Relaxed structures from a DFT study of the Se vacancy at the intrinsic stacking fault on (111) in ZnSe (F-43m)

They can include metastable forms and reference structures, such as a clean host or a free molecule. Learned potentials proposed many of the starting structures, and made any amorphous part.

A guest at one site (Se95Zn96), relaxed in r2SCAN:
191
Lattice="12.0207 -6.9402 0 0 13.8803 0 0 0 26.1967" pbc="T T T"
Zn 9.99 -3.454 0.014
Zn 2.026 3.828 0.089
Zn 11.725 6.744 0.088
Se 3.916 0.053 2.182
Se 5.973 -3.442 2.42
Se 7.972 0.019 2.42
Se 11.997 0.009 2.437
Se 5.995 3.477 2.431
Se 10.005 3.481 2.433
Se 3.991 6.946 2.433
Se 7.994 6.957 2.437
Se 1.99 10.421 2.431
Se 12.018 -6.925 2.452
Se 9.978 -3.447 2.451
Se 1.989 3.465 2.452
Zn 5.892 -1.088 3.142
Zn 2.063 -1.13 3.217
Zn 4.014 2.25 3.217
Zn 11.97 -4.597 3.253
Zn 9.973 -1.123 3.256
Zn 7.995 2.325 3.252
Zn 12.011 2.328 3.255
Zn 1.984 5.807 3.265
Zn 5.993 5.785 3.255
Zn 9.988 5.789 3.265
Zn 3.988 9.265 3.252
Zn 7.963 9.275 3.256
Se 5.969 -1.132 5.631
Se 7.991 -4.613 5.707
Se 12.008 -4.619 5.701
Se 1.997 -1.144 5.676
Se 9.995 -1.143 5.706
Se 3.994 2.313 5.676
Se 8.002 2.321 5.706
Se 12.01 2.321 5.708
Se 1.988 5.788 5.711
Se 5.999 5.79 5.708
Se 10.006 5.795 5.711
Se 3.994 9.261 5.706
Zn 9.998 -5.768 6.526
Zn 3.999 -2.297 6.513
Zn 7.967 -2.286 6.495
Zn 11.998 -2.304 6.526
Zn 1.999 1.16 6.517
Zn 5.993 1.156 6.513
Zn 10.004 1.169 6.533
Zn 3.998 4.622 6.516
Zn 8.002 4.631 6.53
Zn 1.994 8.106 6.53
Zn 5.994 8.103 6.533
Zn 0 11.578 6.516
Se 10.011 -5.777 8.978
Se 4.004 -2.308 8.969
Se 7.999 -2.304 8.957
Se 12.013 -2.31 8.978
Se 1.999 1.16 8.971
Se 6.004 1.157 8.969
Se 10.013 1.161 8.985
Se 4.001 4.625 8.972
Se 8.011 4.63 8.983
Se 1.999 8.099 8.983
Se 6.005 8.1 8.985
Se 0 11.574 8.972
Zn 12.018 -6.935 9.804
Zn 6.006 -3.463 9.806
Zn 10.002 -3.461 9.798
Zn 4.003 0.003 9.804
Zn 8.006 0.001 9.806
Zn 12.017 0.002 9.81
Zn 1.998 3.471 9.804
Zn 6.006 3.469 9.804
Zn 10.018 3.476 9.807
Zn 4.003 6.937 9.807
Zn 8.01 6.943 9.81
Zn 2.003 10.416 9.804
Se 6.018 -3.469 12.266
Se 10.021 -3.472 12.26
Se 0.005 0 12.264
Se 4.011 -0.002 12.263
Se 8.018 -0.007 12.266
Se 2.007 3.466 12.264
Se 6.014 3.465 12.263
Se 10.025 3.47 12.267
Se 0.006 6.936 12.269
Se 4.011 6.934 12.267
Se 8.021 6.938 12.269
Se 2.01 10.41 12.264
Zn 10.025 -5.783 13.1
Zn 4.014 -2.315 13.097
Zn 8.025 -2.319 13.107
Zn 2.009 1.154 13.099
Zn 6.015 1.152 13.097
Zn 10.022 1.154 13.091
Zn 0.004 4.62 13.1
Zn 4.011 4.62 13.099
Zn 8.017 4.622 13.096
Zn 2.01 8.097 13.096
Zn 6.015 8.095 13.091
Zn 0.008 11.568 13.099
Se 10.031 1.149 15.549
Se 6.024 8.089 15.549
Se 10.036 -5.792 15.56
Se 4.026 -2.32 15.555
Se 8.047 -2.332 15.569
Se 2.019 1.148 15.558
Se 6.026 1.145 15.555
Se 0.017 4.616 15.56
Se 4.016 4.613 15.558
Se 8.021 4.615 15.555
Se 2.018 8.098 15.555
Se 0.017 11.567 15.558
Zn 6.031 -3.478 16.376
Zn 10.052 -3.49 16.418
Zn 0.019 -0.002 16.397
Zn 4.022 -0.008 16.387
Zn 8.031 -0.013 16.376
Zn 2.015 3.456 16.397
Zn 6.018 3.456 16.389
Zn 10.032 3.464 16.369
Zn 0.016 6.934 16.371
Zn 4.02 6.931 16.369
Zn 8.028 6.931 16.371
Zn 2.02 10.411 16.389
Se 6.042 -3.483 18.828
Se 4.03 -0.013 18.838
Se 8.041 -0.02 18.828
Se 6.016 3.445 18.843
Se 10.04 3.459 18.82
Se 0.021 6.929 18.823
Se 4.028 6.927 18.82
Se 8.034 6.928 18.823
Se 2.029 10.419 18.843
Se 10.09 -3.512 18.881
Se 0.028 -0.007 18.853
Se 2.024 3.45 18.853
Zn 8.049 -4.637 19.645
Zn 10.044 -1.181 19.645
Zn 8.036 2.299 19.633
Zn 2.025 5.771 19.641
Zn 6.032 5.766 19.636
Zn 10.04 5.772 19.641
Zn 0.027 9.244 19.636
Zn 4.031 9.242 19.634
Zn 6.033 -1.169 19.658
Zn 2.031 -1.146 19.704
Zn 4.012 2.285 19.704
Zn 0.079 2.268 19.787
Se 8.059 -4.642 22.101
Se 6.021 -1.162 22.104
Se 10.054 -1.187 22.101
Se 8.051 2.3 22.086
Se 2.02 5.768 22.095
Se 6.032 5.767 22.092
Se 10.039 5.777 22.095
Se 0.026 9.243 22.092
Se 4.038 9.229 22.086
Se 2.039 -1.109 22.156
Se 3.984 2.26 22.155
Se 0.193 2.202 22.265
Zn 10.099 -5.773 22.87
Zn 8.022 -2.318 22.893
Zn 10.047 1.137 22.898
Zn 6.036 1.178 22.912
Zn 0.032 4.551 22.87
Zn 4.025 4.581 22.857
Zn 8.038 4.611 22.898
Zn 2.03 8.084 22.898
Zn 6.043 8.082 22.898
Zn 4.002 11.535 22.912
Zn 0.049 11.575 22.857
Zn 2.23 1.027 23.6
Se 4.053 4.641 25.338
Se 0.011 11.521 25.338
Se 10.007 -5.763 25.352
Se 8.007 -2.309 25.355
Se 11.998 -2.314 25.352
Se 3.979 -2.229 25.353
Se 5.924 1.139 25.352
Se 9.984 1.144 25.357
Se 8.013 4.635 25.36
Se 1.997 8.095 25.36
Se 6.005 8.132 25.357
Zn 3.492 0.298 25.687
Zn 5.962 -3.409 26.161
Zn 7.937 0.012 26.161
Zn 11.998 0.024 26.179
Zn 6.037 3.418 26.173
Zn 9.999 3.45 26.173
Zn 7.982 6.948 26.179
Zn 4.015 6.967 26.173
Zn 2.062 10.414 26.173
